Relaxed surfaces of Ba6Bi4O (P4/mnc)

Miller indices refer to the conventional cell with roughly a = 9.3 Å, c = 10.2 Å. A slab's termination, or an adsorbate's site, needn't be the most stable one. Unless it was free, the lattice is the bulk crystal's, which may come from another functional.

A (100) slab (48 Ba, 32 Bi and 8 O atoms), relaxed in r2SCAN+rVV10 with the first 44 atoms held:
88
Lattice="13.6358 0 0 -1.1248 13.5894 0 0 0 33.0349" pbc="T T F"
Ba 11.851 1.626 12.522
Ba 8.023 5.15 12.522
O 6.247 6.785 12.522
Ba 4.471 8.42 12.522
Ba 0.643 11.945 12.522
O 12.502 13.58 12.522
Bi 4.118 0.772 13.773
Bi 0.43 4.167 13.773
Ba 4.286 4.656 13.786
Bi 10.373 7.567 13.773
Bi 6.686 10.962 13.773
Ba 10.542 11.45 13.786
Ba 7.659 0.914 14.261
Ba 0.279 7.708 14.261
Ba 0.84 0.912 15.405
Ba 7.095 7.707 15.405
Bi 10.934 0.771 15.891
Bi 7.247 4.166 15.891
Ba 11.104 4.655 15.88
Bi 3.554 7.566 15.891
Bi -0.133 10.961 15.891
Ba 3.723 11.45 15.88
Ba 5.031 1.623 17.144
Ba 1.203 5.148 17.144
O 13.063 6.783 17.144
Ba 11.286 8.418 17.144
Ba 7.458 11.942 17.144
O 5.682 13.578 17.144
Ba 8.766 2.116 18.408
Bi 12.622 2.605 18.397
Bi 8.935 6 18.397
Ba 1.385 8.91 18.408
Bi 5.242 9.4 18.397
Bi 1.555 12.794 18.397
Ba 5.394 5.859 18.882
Ba 11.649 12.654 18.882
Ba 12.21 5.857 20.026
Ba 4.83 12.652 20.026
Ba 1.947 2.115 20.502
Bi 5.804 2.604 20.514
Bi 2.116 5.999 20.514
Ba 8.203 8.91 20.502
Bi 12.059 9.398 20.514
Bi 8.372 12.793 20.514
Ba 4.996 1.243 7.903
Ba 0.827 5.082 7.903
Ba 11.252 8.038 7.903
Ba 7.082 11.876 7.903
O 7.152 0.363 8.157
O -0.228 7.158 8.157
Ba 8.808 2.162 9.157
Bi 12.463 2.649 9.22
Bi 8.992 5.844 9.22
Ba 1.428 8.956 9.157
Bi 5.083 9.444 9.22
Bi 1.612 12.639 9.22
Ba 5.557 6.036 9.809
Ba 11.812 12.83 9.809
Ba 12.172 5.815 10.989
Ba 4.791 12.61 10.989
Ba 1.98 2.15 11.179
Bi 5.745 2.639 11.151
Bi 2.156 5.943 11.151
Ba 8.235 8.945 11.179
Bi 12.001 9.434 11.151
Bi 8.412 12.738 11.151
Ba 11.931 1.707 21.697
Ba 8.098 5.237 21.697
Ba 4.551 8.502 21.697
Ba 0.717 12.031 21.697
O 0.377 0.41 21.777
O 6.633 7.205 21.777
Bi 4.403 0.928 22.829
Bi 0.561 4.464 22.829
Bi 10.658 7.722 22.829
Bi 6.817 11.259 22.829
Ba 4.313 4.685 23.534
Ba 10.568 11.479 23.534
Ba 7.935 1.213 23.67
Ba 0.554 8.008 23.67
Ba 1.015 1.103 24.367
Ba 7.271 7.897 24.367
Bi 11.235 1.231 24.968
Bi 7.68 4.504 24.968
Bi 3.855 8.026 24.968
Bi 0.3 11.299 24.968
Ba 11.063 4.611 25.091
Ba 3.683 11.406 25.091

A (211) slab (72 Ba, 48 Bi and 12 O atoms), relaxed in r2SCAN+rVV10 with the first 50 atoms held:
132
Lattice="13.6358 0 0 2.2409 32.8785 0 0 0 27.1008" pbc="T T F"
Bi 8.376 14.881 11.559
Bi 9.497 31.32 11.559
Bi 11.502 10.878 11.721
Bi 12.623 27.317 11.721
Ba 12.233 14.47 11.825
Ba 13.353 30.909 11.825
Ba 5.964 4.987 12.11
Ba 7.084 21.426 12.11
Ba 1.408 11.035 12.204
Ba 2.528 27.474 12.204
Ba 8.774 1.552 12.488
Ba 9.895 17.992 12.488
Bi 9.505 5.145 12.593
Bi 10.626 21.584 12.593
Bi 12.631 1.141 12.754
Bi 13.751 17.581 12.754
Ba 1.772 6.554 13.147
Ba 8.224 11.68 13.149
Ba 2.332 14.774 13.148
Ba 2.892 22.993 13.147
Ba 9.345 28.119 13.149
Ba 3.452 31.213 13.148
Bi 4.683 12.069 13.471
Bi 5.804 28.508 13.471
Bi 7.815 8.07 13.63
Bi 8.935 24.509 13.63
Ba 11.671 7.673 13.915
Ba 12.791 24.113 13.915
O 13.631 5.202 14.067
O 14.192 13.421 14.067
O 14.752 21.641 14.067
O 15.312 29.861 14.067
Ba 1.956 2.73 14.219
Ba 3.077 19.169 14.219
Bi 5.812 2.333 14.504
Bi 6.933 18.773 14.504
Bi 10.065 14.774 14.663
Bi 11.185 31.213 14.663
Ba 11.855 3.85 14.986
Ba 12.416 12.069 14.986
Ba 6.523 15.163 14.985
Ba 12.976 20.289 14.986
Ba 13.536 28.508 14.986
Ba 7.644 31.602 14.985
Bi 0.996 9.262 15.38
Bi 2.117 25.701 15.38
Bi 4.122 5.259 15.541
Bi 5.242 21.698 15.541
Ba 4.853 8.851 15.646
Ba 5.973 25.29 15.646
Bi 5.313 16.407 8.117
Bi 6.434 32.846 8.117
Ba 4.981 3.425 8.218
Ba 6.101 19.864 8.218
Ba 13.334 10.758 8.65
Ba 14.455 27.197 8.65
Ba 7.665 0.394 8.685
Ba 8.785 16.833 8.685
Bi 6.247 6.732 8.934
Ba 2.704 7.211 8.932
Bi 3.086 10.913 8.934
Bi 7.367 23.171 8.934
Ba 3.824 23.651 8.932
Bi 4.207 27.352 8.934
Ba 0.88 0.706 9.244
Ba 2 17.146 9.244
Ba 8.713 4.158 9.315
Ba 9.834 20.597 9.315
Ba 9.086 12.189 9.41
Ba 10.207 28.629 9.41
Bi 11.03 1.401 9.626
Bi 12.151 17.84 9.626
Bi 1.541 13.547 9.693
Bi 2.662 29.986 9.693
O 6.84 2.553 9.91
O 7.961 18.992 9.91
Ba 5.166 13.53 10.025
Ba 6.286 29.97 10.025
Bi 13.197 7.847 10.492
Ba 9.285 8.324 10.542
Bi 14.317 24.286 10.492
Ba 10.406 24.763 10.542
O 7.791 10.763 10.631
O 8.912 27.202 10.631
Bi 2.606 3.967 10.667
Bi 3.726 20.406 10.667
Ba 5.716 9.557 11.021
Ba 6.837 25.996 11.021
Ba 4.981 1.277 11.242
Ba 12.752 4.358 11.221
Ba 6.102 17.716 11.242
Ba 13.873 20.797 11.221
Ba 13.364 15.634 15.947
Ba 14.484 32.073 15.947
Ba 7.644 5.472 16.218
Ba 8.765 21.912 16.218
Bi 3.256 16.107 16.367
Bi 4.377 32.546 16.367
Ba 2.421 12.33 16.517
Ba 3.541 28.769 16.517
Ba 0.779 5.878 16.839
Bi 6.14 12.014 16.772
Ba 1.9 22.318 16.839
Bi 7.26 28.453 16.772
Bi 10.998 6.731 17.218
Ba 8.392 9.111 17.157
Bi 12.118 23.17 17.218
Ba 9.513 25.55 17.157
Ba 7.853 1.07 17.286
O 6.57 7.634 17.339
Ba 8.974 17.509 17.286
O 7.691 24.074 17.339
Bi 0.373 2.02 17.397
Bi 1.494 18.459 17.397
Ba 3.962 2.512 17.609
O 7.469 15.599 17.629
Ba 5.083 18.952 17.609
O 8.589 32.038 17.629
Ba 9.137 13.638 17.77
Ba 10.257 30.077 17.77
Bi 2.36 8.936 18.107
Bi 3.481 25.376 18.107
Bi 12.563 12.976 18.254
Bi 13.683 29.416 18.254
Ba 12.697 9.52 18.601
Ba 13.817 25.959 18.601
Ba 5.559 14.937 18.804
Ba 6.68 31.376 18.804
Ba 5.115 6.663 18.952
Ba 6.235 23.103 18.952
Bi 6.692 3.601 19.224
Bi 7.812 20.04 19.224

A (211) slab (72 Ba, 48 Bi and 12 O atoms), relaxed in r2SCAN+rVV10 with the first 50 atoms held:
132
Lattice="13.6358 0 0 2.2409 32.8785 0 0 0 27.1008" pbc="T T F"
Bi 8.376 14.881 11.559
Bi 9.497 31.32 11.559
Bi 11.502 10.878 11.721
Bi 12.623 27.317 11.721
Ba 12.233 14.47 11.825
Ba 13.353 30.909 11.825
Ba 5.964 4.987 12.11
Ba 7.084 21.426 12.11
Ba 1.408 11.035 12.204
Ba 2.528 27.474 12.204
Ba 8.774 1.552 12.488
Ba 9.895 17.992 12.488
Bi 9.505 5.145 12.593
Bi 10.626 21.584 12.593
Bi 12.631 1.141 12.754
Bi 13.751 17.581 12.754
Ba 1.772 6.554 13.147
Ba 8.224 11.68 13.149
Ba 2.332 14.774 13.148
Ba 2.892 22.993 13.147
Ba 9.345 28.119 13.149
Ba 3.452 31.213 13.148
Bi 4.683 12.069 13.471
Bi 5.804 28.508 13.471
Bi 7.815 8.07 13.63
Bi 8.935 24.509 13.63
Ba 11.671 7.673 13.915
Ba 12.791 24.113 13.915
O 13.631 5.202 14.067
O 14.192 13.421 14.067
O 14.752 21.641 14.067
O 15.312 29.861 14.067
Ba 1.956 2.73 14.219
Ba 3.077 19.169 14.219
Bi 5.812 2.333 14.504
Bi 6.933 18.773 14.504
Bi 10.065 14.774 14.663
Bi 11.185 31.213 14.663
Ba 11.855 3.85 14.986
Ba 12.416 12.069 14.986
Ba 6.523 15.163 14.985
Ba 12.976 20.289 14.986
Ba 13.536 28.508 14.986
Ba 7.644 31.602 14.985
Bi 0.996 9.262 15.38
Bi 2.117 25.701 15.38
Bi 4.122 5.259 15.541
Bi 5.242 21.698 15.541
Ba 4.853 8.851 15.646
Ba 5.973 25.29 15.646
Bi 5.557 16.276 8.099
Bi 6.678 32.715 8.099
Ba 5.12 3.337 8.237
Ba 6.241 19.776 8.237
Ba 7.809 0.323 8.74
Ba 13.335 10.588 8.725
Ba 8.929 16.762 8.74
Ba 14.456 27.028 8.725
Bi 6.447 6.64 8.922
Ba 2.786 7.123 8.906
Bi 7.567 23.079 8.922
Ba 3.907 23.562 8.906
Bi 3.096 10.828 8.987
Bi 4.216 27.267 8.987
Ba 1.145 0.566 9.158
Ba 2.265 17.005 9.158
Ba 8.833 4.078 9.348
Ba 9.953 20.517 9.348
Ba 9.128 12.189 9.427
Ba 10.248 28.628 9.427
Bi 1.582 13.494 9.669
Bi 2.702 29.934 9.669
Bi 11.299 1.234 9.897
O 7.02 2.453 9.946
Bi 12.419 17.673 9.897
O 8.14 18.892 9.946
Ba 5.394 13.284 10.107
Ba 6.515 29.724 10.107
Bi 13.292 7.578 10.319
Bi 14.413 24.017 10.319
Ba 9.632 8.018 10.549
Ba 10.752 24.458 10.549
O 7.353 11.334 10.577
O 8.473 27.773 10.577
Bi 2.71 3.852 10.668
Bi 3.831 20.291 10.668
Ba 5.796 9.512 10.973
Ba 6.916 25.951 10.973
Ba 12.873 4.33 11.244
Ba 13.993 20.769 11.244
Ba 5.055 1.201 11.257
Ba 6.176 17.64 11.257
Ba 13.342 15.554 15.955
Ba 14.462 31.993 15.955
Ba 7.643 5.466 16.217
Ba 8.764 21.906 16.217
Bi 3.254 16.083 16.355
Bi 4.374 32.522 16.355
Ba 2.442 12.311 16.521
Ba 3.562 28.75 16.521
Ba 0.78 5.883 16.835
Bi 6.156 12.008 16.782
Ba 1.901 22.322 16.835
Bi 7.276 28.447 16.782
Bi 11 6.706 17.212
Ba 8.399 9.105 17.155
Bi 12.12 23.145 17.212
Ba 9.52 25.544 17.155
Ba 7.857 1.061 17.282
Bi 0.322 1.974 17.316
O 6.575 7.626 17.334
Ba 8.978 17.5 17.282
Bi 1.442 18.413 17.316
O 7.695 24.065 17.334
Ba 3.949 2.502 17.592
O 7.47 15.597 17.623
Ba 5.07 18.941 17.592
O 8.591 32.036 17.623
Ba 9.153 13.633 17.768
Ba 10.273 30.072 17.768
Bi 2.36 8.922 18.107
Bi 3.481 25.361 18.107
Bi 12.574 12.956 18.276
Bi 13.695 29.395 18.276
Ba 12.7 9.509 18.602
Ba 13.82 25.948 18.602
Ba 5.574 14.922 18.803
Ba 6.694 31.362 18.803
Ba 5.116 6.665 18.95
Ba 6.236 23.104 18.95
Bi 6.666 3.585 19.22
Bi 7.787 20.024 19.22

A (112) slab (72 Ba, 48 Bi and 12 O atoms), relaxed in r2SCAN+rVV10 with the first 44 atoms held:
132
Lattice="13.0716 0 0 -0.023 32.9403 0 0 0 27.3622" pbc="T T F"
Ba 3.608 3.966 11.881
Ba 9.47 12.205 11.878
Ba 3.596 20.436 11.881
Ba 9.459 28.675 11.878
O 6.536 3.055 12.581
Bi 1.498 7.176 12.581
Bi 5.032 7.172 12.583
O 6.53 11.29 12.581
Bi 8.028 15.408 12.578
Bi 11.562 15.405 12.581
O 6.524 19.525 12.581
Bi 1.486 23.646 12.581
Bi 5.021 23.642 12.583
O 6.519 27.76 12.581
Bi 8.016 31.879 12.578
Bi 11.551 31.875 12.581
Ba 9.464 2.144 13.28
Ba 3.59 10.376 13.283
Ba 9.452 18.614 13.28
Ba 3.578 26.846 13.283
Bi 9.806 5.77 13.655
Bi 3.264 14.008 13.659
Bi 9.794 22.24 13.655
Bi 3.253 30.478 13.659
Ba 5.385 0.724 14.371
Ba 7.683 8.971 14.362
Ba 5.374 17.194 14.371
Ba 7.672 25.441 14.362
Ba 6.536 4.526 14.495
Ba 6.53 12.761 14.495
Ba 6.524 20.996 14.495
Ba 6.519 29.231 14.495
Ba 0 4.64 14.644
Ba -0.006 12.875 14.644
Ba -0.011 21.11 14.644
Ba -0.017 29.345 14.644
Ba 1.156 0.206 14.769
Ba 11.918 8.43 14.777
Ba 1.145 16.676 14.769
Ba 11.907 24.9 14.777
Bi 3.266 3.393 15.481
Bi 9.796 11.631 15.484
Bi 3.254 19.863 15.481
Bi 9.784 28.101 15.484
Ba 1.683 0.608 7.564
Ba 11.377 8.841 7.565
Ba 1.671 17.078 7.564
Ba 11.366 25.312 7.565
Bi 1.52 4.015 8.587
Bi 11.549 12.252 8.575
Bi 1.508 20.486 8.587
Bi 11.538 28.722 8.575
Bi 4.215 2.701 8.664
Bi 8.849 10.946 8.665
Bi 4.204 19.171 8.664
Bi 8.838 27.416 8.665
O 13.055 8.009 9.053
O -0.004 16.245 9.055
O 13.044 24.479 9.053
O -0.015 32.715 9.055
Ba 2.416 7.524 9.174
Ba 10.636 15.752 9.175
Ba 2.404 23.994 9.174
Ba 10.625 32.223 9.175
Bi 10.023 2.905 9.774
Bi 3.041 11.141 9.777
Bi 10.012 19.376 9.774
Bi 3.03 27.612 9.777
Ba 11.997 5.954 10.431
Ba 1.057 14.184 10.424
Ba 11.986 22.424 10.431
Ba 1.045 30.654 10.424
Ba 6.844 1.581 10.59
Ba 6.221 9.819 10.592
Ba 6.832 18.051 10.59
Ba 6.21 26.289 10.592
Bi 3.535 0.402 10.85
Ba 0.057 1.624 10.764
Bi 9.531 8.642 10.846
Ba 13.005 9.861 10.761
Bi 3.523 16.872 10.85
Ba 0.046 18.095 10.764
Bi 9.519 25.112 10.846
Ba 12.994 26.331 10.761
Ba 7.709 5.343 10.911
Ba 5.356 13.574 10.911
Ba 7.698 21.813 10.911
Ba 5.345 30.044 10.911
Ba 3.298 7.027 15.81
Ba 9.762 15.264 15.809
Ba 3.286 23.497 15.81
Ba 9.751 31.734 15.809
Bi 11.601 1.756 16.416
Bi 1.468 9.99 16.422
Bi 11.59 18.226 16.416
Bi 1.457 26.461 16.422
Bi 7.945 1.948 16.71
Bi 5.123 10.184 16.71
Bi 7.933 18.419 16.71
Bi 5.112 26.654 16.71
O 12.807 5.51 17.005
O 0.257 13.74 17.007
O 12.796 21.98 17.005
O 0.246 30.21 17.007
Ba 10.212 4.965 17.147
Ba 2.852 13.2 17.149
Ba 10.201 21.435 17.147
Ba 2.841 29.67 17.149
Ba 1.089 3.538 18.143
Ba 11.974 11.771 18.144
Ba 1.078 20.008 18.143
Ba 11.963 28.241 18.144
Bi 9.725 8.214 18.287
Bi 3.337 16.449 18.284
Bi 9.713 24.685 18.287
Bi 3.326 32.92 18.284
Ba 5.011 3.039 18.385
Ba 8.055 11.273 18.387
Ba 4.999 19.509 18.385
Ba 8.044 27.743 18.387
Ba 0.193 7.386 18.573
Ba 12.869 15.621 18.568
Ba 0.181 23.857 18.573
Ba 12.858 32.091 18.568
Ba 6.209 7.841 19.144
Ba 6.852 16.076 19.146
Ba 6.197 24.311 19.144
Ba 6.841 32.547 19.146
Bi 3.43 5.958 19.254
Bi 9.633 14.196 19.253
Bi 3.418 22.429 19.254
Bi 9.621 30.666 19.253

A (100) slab (48 Ba, 32 Bi and 8 O atoms), relaxed in r2SCAN+rVV10 with the first 50 atoms held:
88
Lattice="13.6358 0 0 -1.1248 13.5894 0 0 0 34.2877" pbc="T T F"
Ba 11.855 1.631 12.522
Ba 8.027 5.155 12.522
O 6.251 6.79 12.522
Ba 4.475 8.425 12.522
Ba 0.647 11.949 12.522
O 12.507 13.585 12.522
Bi 4.122 0.777 13.773
Bi 0.434 4.172 13.773
Ba 4.291 4.66 13.786
Bi 10.377 7.572 13.773
Bi 6.69 10.967 13.773
Ba 10.546 11.455 13.786
Ba 7.663 0.918 14.261
Ba 0.283 7.713 14.261
Ba 0.844 0.917 15.405
Ba 7.1 7.711 15.405
Bi 10.939 0.776 15.891
Bi 7.252 4.171 15.891
Ba 11.108 4.66 15.88
Bi 3.558 7.571 15.891
Bi -0.129 10.965 15.891
Ba 3.728 11.455 15.88
Ba 5.035 1.628 17.144
Ba 1.207 5.152 17.144
O 13.067 6.788 17.144
Ba 11.291 8.423 17.144
Ba 7.463 11.947 17.144
O 5.687 13.582 17.144
Ba 8.77 2.12 18.408
Bi 12.627 2.61 18.397
Bi 8.94 6.004 18.397
Ba 1.39 8.915 18.408
Bi 5.246 9.405 18.397
Bi 1.559 12.799 18.397
Ba 5.398 5.864 18.882
Ba 11.654 12.658 18.882
Ba 12.215 5.862 20.026
Ba 4.834 12.657 20.026
Ba 1.952 2.12 20.502
Bi 5.808 2.608 20.514
Bi 2.12 6.003 20.514
Ba 8.207 8.915 20.502
Bi 12.063 9.403 20.514
Bi 8.376 12.798 20.514
Ba 11.851 1.626 21.766
Ba 8.023 5.15 21.766
O 6.247 6.785 21.766
Ba 4.471 8.42 21.766
Ba 0.643 11.945 21.766
O 12.502 13.58 21.766
Ba 0.829 5.009 7.937
Ba 11.18 8.039 7.936
O -0.428 6.942 8.368
Ba 8.991 2.36 9.214
Bi 12.49 2.616 9.233
Bi 8.958 5.871 9.233
Ba 1.306 8.823 9.227
Bi 4.756 9.049 9.185
Bi 1.25 12.281 9.186
Ba 5.522 5.782 9.827
Ba 11.564 12.777 9.827
Ba 4.672 12.479 10.635
Ba 12.141 5.783 10.895
Ba 2.024 1.966 11.086
Ba 8.048 8.974 11.087
Bi 5.858 2.509 11.209
Bi 8.272 12.838 11.209
Bi 2.052 5.87 11.371
Bi 11.939 9.329 11.365
Bi 4.186 0.907 22.922
Bi 6.817 11.046 22.916
Bi 0.386 4.272 23.079
Bi 10.481 7.53 23.079
Ba 4.219 4.815 23.201
Ba 10.705 11.396 23.202
Ba 7.736 0.999 23.392
Ba 0.447 7.889 23.653
Ba 0.718 0.996 24.461
Ba 7.191 7.595 24.461
Bi 10.921 0.912 25.055
Bi 7.386 4.164 25.054
Ba 10.887 4.42 25.074
Bi 3.872 8.089 25.103
Bi 0.362 11.316 25.102
Ba 3.813 11.546 25.06
O 5.544 13.429 25.92
Ba 5.409 1.77 26.351
Ba 7.574 12.336 26.351

A (311) slab (48 Ba, 32 Bi and 8 O atoms, net moment 2 μB), relaxed in r2SCAN+rVV10 with the first 33 atoms held:
88
Lattice="13.6358 0 0 -5.135 22.3864 0 0 0 26.9809" pbc="T T F"
Ba 8.224 10.361 11.492
Ba 11.671 6.283 11.563
Bi 4.683 10.69 11.876
Ba -3.741 16.693 11.918
Ba 11.855 2.332 11.966
Ba 2.332 13.41 12.019
Bi 0.116 16.243 12.11
Ba 7.084 20.142 12.131
Bi -3.01 20.215 12.634
O 0.556 11.92 12.694
Bi 4.122 3.626 12.753
Ba 7.663 3.699 13.256
Bi 0.996 7.598 13.278
Ba -1.22 10.431 13.369
Ba 2.892 21.509 13.421
Ba 4.853 7.148 13.47
Bi 10.065 13.151 13.511
Ba 3.077 17.558 13.825
Ba 6.523 13.48 13.896
Bi 6.933 17.118 14.038
O 1.116 20.019 14.097
Bi 0.434 0.534 14.155
Ba 0.844 4.173 14.298
Ba 4.291 0.094 14.368
Bi 10.939 4.501 14.682
Ba 2.515 10.505 14.724
Ba 8.587 7.221 14.824
Ba -0.66 18.53 14.772
Bi 6.371 10.054 14.915
Ba -0.296 13.954 14.937
Bi 3.245 14.026 15.44
O 6.811 5.732 15.499
Bi 5.242 19.824 15.559
Bi 2.755 3.812 8.019
Ba 7.058 12.001 8.068
Ba 9.225 7.874 8.37
Ba 12.773 3.716 8.546
Bi -0.614 7.619 8.517
O 7.394 9.691 8.675
Ba 5.3 8.646 9.127
Bi 3.674 12.135 9.053
Ba 2.16 16.41 9.126
Ba 9.118 0.167 9.234
Ba -4.094 19.54 9.181
Bi 12.613 0.107 9.374
Bi -1.184 16.87 9.381
Ba 5.891 3.873 9.579
Bi 9.403 3.896 9.812
Bi -2.198 9.789 10.043
Ba 6.361 16.681 10.428
Ba -1.658 13.358 10.512
O 8.182 18.18 10.492
Ba 1.698 5.533 10.646
Ba 1.262 9.94 10.561
Bi 8.468 13.81 10.556
Bi 3.735 19.159 10.571
Ba 2.158 1.207 10.833
Bi 5.946 0.831 11.146
O -0.31 4.136 11.087
Bi 7.594 6.715 11.239
Ba 0.24 19.762 11.236
Ba 8.823 19.811 15.95
Bi 7.458 1.478 16.113
Ba 11.178 0.762 16.178
Ba 5.061 4.137 16.156
Ba 9.067 15.095 16.399
Ba -0.859 7.223 16.511
O 6.912 13.971 16.543
Ba 9.612 11.042 16.677
Ba 1.861 20.437 16.914
Bi 2.789 6.951 16.991
Bi -0.353 10.969 16.979
Ba 5.5 16.308 17.043
Bi 1.472 16.822 17.099
Bi 12.489 3.841 17.289
Bi -1.6 20.671 17.429
Ba 6.139 7.69 17.456
Ba 5.617 12.301 17.513
Ba 9.04 4.415 17.572
O 7.71 21.82 17.734
Ba 1.105 0.836 17.751
Bi 9.586 7.881 18.071
Bi -1.913 13.371 18.252
Ba 1.461 13.721 18.535
Bi 8.462 17.496 18.78
Ba -1.752 17.591 18.93
Ba 6.525 20.253 18.986
Ba 1.684 9.201 19.201

A (211) slab (72 Ba, 48 Bi and 12 O atoms, net moment 1.6 μB), relaxed in r2SCAN+rVV10 with the first 48 atoms held:
132
Lattice="13.6358 0 0 2.2409 32.8785 0 0 0 27.262" pbc="T T F"
Bi 0.996 9.262 11.721
Bi 2.117 25.701 11.721
Bi 4.122 5.259 11.882
Bi 5.242 21.698 11.882
Ba 4.853 8.851 11.986
Ba 5.973 25.29 11.986
Ba 13.34 15.808 12.271
Ba 14.46 32.247 12.271
Ba 7.663 5.416 12.365
Ba 8.784 21.856 12.365
Ba 2.515 12.373 12.649
Ba 3.635 28.812 12.649
Bi 3.245 15.965 12.754
Bi 4.366 32.404 12.754
Bi 6.371 11.962 12.915
Bi 7.492 28.401 12.915
Ba 8.027 0.935 13.309
Ba 0.844 6.061 13.31
Ba 8.587 9.155 13.309
Ba 9.148 17.375 13.309
Ba 1.965 22.5 13.31
Ba 9.708 25.594 13.309
Bi 10.939 6.45 13.633
Bi 12.059 22.89 13.633
Bi 0.434 2.452 13.791
Bi 1.555 18.891 13.791
Ba 4.291 2.055 14.076
Ba 5.411 18.494 14.076
O 6.811 7.803 14.228
O 7.372 16.022 14.228
O 7.932 24.242 14.228
O 8.492 32.462 14.228
Ba 9.332 13.551 14.38
Ba 10.453 29.99 14.38
Bi 13.188 13.154 14.666
Bi 14.309 29.593 14.666
Bi 2.684 9.155 14.824
Bi 3.805 25.594 14.824
Ba 5.035 6.451 15.148
Ba 12.779 9.544 15.146
Ba 5.595 14.67 15.148
Ba 6.156 22.89 15.148
Ba 13.899 25.984 15.146
Ba 6.716 31.109 15.148
Bi 7.252 3.644 15.541
Bi 8.372 20.083 15.541
Bi 11.498 16.079 15.703
Bi 12.618 32.519 15.703
Ba 13.085 30.81 7.942
Bi 12.959 27.272 8.225
Bi 11.696 10.778 8.25
Bi 9.718 31.473 8.334
Ba 12.4 14.243 8.382
Ba 5.865 5.221 8.749
Ba 7.014 21.646 8.755
Ba 1.468 11.182 8.891
Ba 2.727 27.623 8.949
Ba 8.896 1.708 8.996
Bi 9.278 5.355 9.037
Bi 10.436 21.733 9.048
Bi 12.493 0.98 9.141
Bi 13.645 17.514 9.114
Ba 10.091 18.102 9.084
Ba 9.559 28.02 9.194
Ba 8.424 11.512 9.331
Ba 1.649 6.558 9.5
Ba 2.49 14.984 9.519
Ba 2.774 23.014 9.513
Ba 3.566 31.347 9.549
Bi 7.768 7.981 9.826
Bi 8.931 24.394 9.805
Bi 4.986 12.149 10.071
O 14.324 13.335 10.097
Bi 6.135 28.467 10.116
Ba 11.385 7.889 10.225
Ba 12.513 24.357 10.202
O 2.142 29.585 10.47
Ba 1.873 2.747 10.652
Bi 6.935 18.731 10.682
Ba 3.001 19.199 10.674
Bi 5.833 2.38 10.802
O 0.406 5.079 10.766
Bi 9.998 14.764 10.818
O 1.54 21.545 10.784
Bi 11.207 31.156 10.989
Ba 11.92 3.953 11.141
Ba 13.062 20.413 11.196
Ba 13.635 28.539 11.342
Ba 7.664 31.67 11.29
Ba 12.397 12.08 11.409
Ba 6.548 15.253 11.44
Ba 11.224 3.392 15.712
Ba 12.381 19.706 15.784
Ba 5.992 9.887 16.126
Ba 7.146 26.343 16.108
Ba 2.558 32.831 16.143
Ba 1.415 16.309 16.363
Bi 9.532 10.456 16.517
Bi 10.682 26.905 16.525
Ba 8.85 6.682 16.735
Ba 9.994 23.075 16.709
Ba 7.022 0.26 16.973
Ba 8.169 16.697 16.998
Ba 2.792 28.268 17.176
Bi 3.576 0.986 17.434
O 12.892 1.948 17.449
Ba 1.064 3.52 17.41
Ba 1.621 11.894 17.387
Bi 4.767 17.515 17.394
Ba 2.196 19.943 17.419
Bi 13.695 22.822 17.424
Bi 12.518 6.318 17.5
Bi 7.709 12.785 17.467
O 14.006 18.438 17.497
Bi 8.935 29.266 17.529
Ba 12.512 29.665 17.698
O 13.758 10.032 17.773
Ba 11.335 13.305 17.753
O 14.902 26.619 17.858
Ba 1.816 8.058 18.008
Ba 2.989 24.523 18.051
Bi 8.673 3.29 18.22
Bi 9.803 19.717 18.217
Bi 5.256 7.271 18.445
Bi 6.408 23.776 18.436
Ba 5.378 3.859 18.748
Ba 6.512 20.328 18.745
Ba 11.321 1.123 18.91
Ba 11.892 9.359 19.039
Ba 13.005 25.716 19.024
Ba 12.518 17.516 19.1
Bi 14.043 14.407 19.379
